Relaxed crystal structures

SrMgAu5 (I-4m2), relaxed in r2SCAN:
{"group": "I-4m2", "cell": {"a": 7.224, "c": 5.413}, "sites": [["Sr", "2a", 0, 0, 0], ["Mg", "2c", 0, 0.5, 0.25], ["Au", "2d", 0, 0.5, 0.75], ["Au", "8g", 0.304, 0.304, 0]]}

SrMgAg5 (I-4m2), relaxed in r2SCAN:
{"group": "I-4m2", "cell": {"a": 7.264, "c": 5.486}, "sites": [["Sr", "2a", 0, 0, 0], ["Mg", "2c", 0, 0.5, 0.25], ["Ag", "2d", 0, 0.5, 0.75], ["Ag", "8g", 0.3063, 0.3063, 0]]}

SrMgAg5 (I-4m2), relaxed in revTPSS:
{"group": "I-4m2", "cell": {"a": 7.2, "c": 5.432}, "sites": [["Sr", "2a", 0, 0, 0], ["Mg", "2c", 0, 0.5, 0.25], ["Ag", "2d", 0, 0.5, 0.75], ["Ag", "8g", 0.3058, 0.3058, 0]]}

SrAu5Zn (Imm2), relaxed in r2SCAN:
{"group": "Imm2", "cell": {"a": 6.931, "b": 7.482, "c": 5.32}, "sites": [["Sr", "2a", 0, 0, 0], ["Au", "2b", 0, 0.5, 0.3038], ["Zn", "2b", 0, 0.5, 0.7895], ["Au", "8e", 0.2972, 0.3112, -0.0015]]}

SrAu6 (I4/mmm), relaxed in r2SCAN:
{"group": "I4/mmm", "cell": {"a": 7.204, "c": 5.454}, "sites": [["Sr", "2a", 0, 0, 0], ["Au", "4d", 0, 0.5, 0.25], ["Au", "8h", 0.3068, 0.3068, 0]]}

NaMgAu5 (I-4m2), relaxed in r2SCAN:
{"group": "I-4m2", "cell": {"a": 6.991, "c": 5.406}, "sites": [["Na", "2a", 0, 0, 0], ["Mg", "2c", 0, 0.5, 0.25], ["Au", "2d", 0, 0.5, 0.75], ["Au", "8g", 0.2991, 0.2991, 0]]}

SrAu5Hg (I-4m2), relaxed in r2SCAN:
{"group": "I-4m2", "cell": {"a": 7.28, "c": 5.512}, "sites": [["Sr", "2a", 0, 0, 0], ["Hg", "2c", 0, 0.5, 0.25], ["Au", "2d", 0, 0.5, 0.75], ["Au", "8g", 0.3076, 0.3076, 0]]}

SrAu5Cd (I-4m2), relaxed in r2SCAN:
{"group": "I-4m2", "cell": {"a": 7.249, "c": 5.495}, "sites": [["Sr", "2a", 0, 0, 0], ["Cd", "2c", 0, 0.5, 0.25], ["Au", "2d", 0, 0.5, 0.75], ["Au", "8g", 0.3057, 0.3057, 0]]}
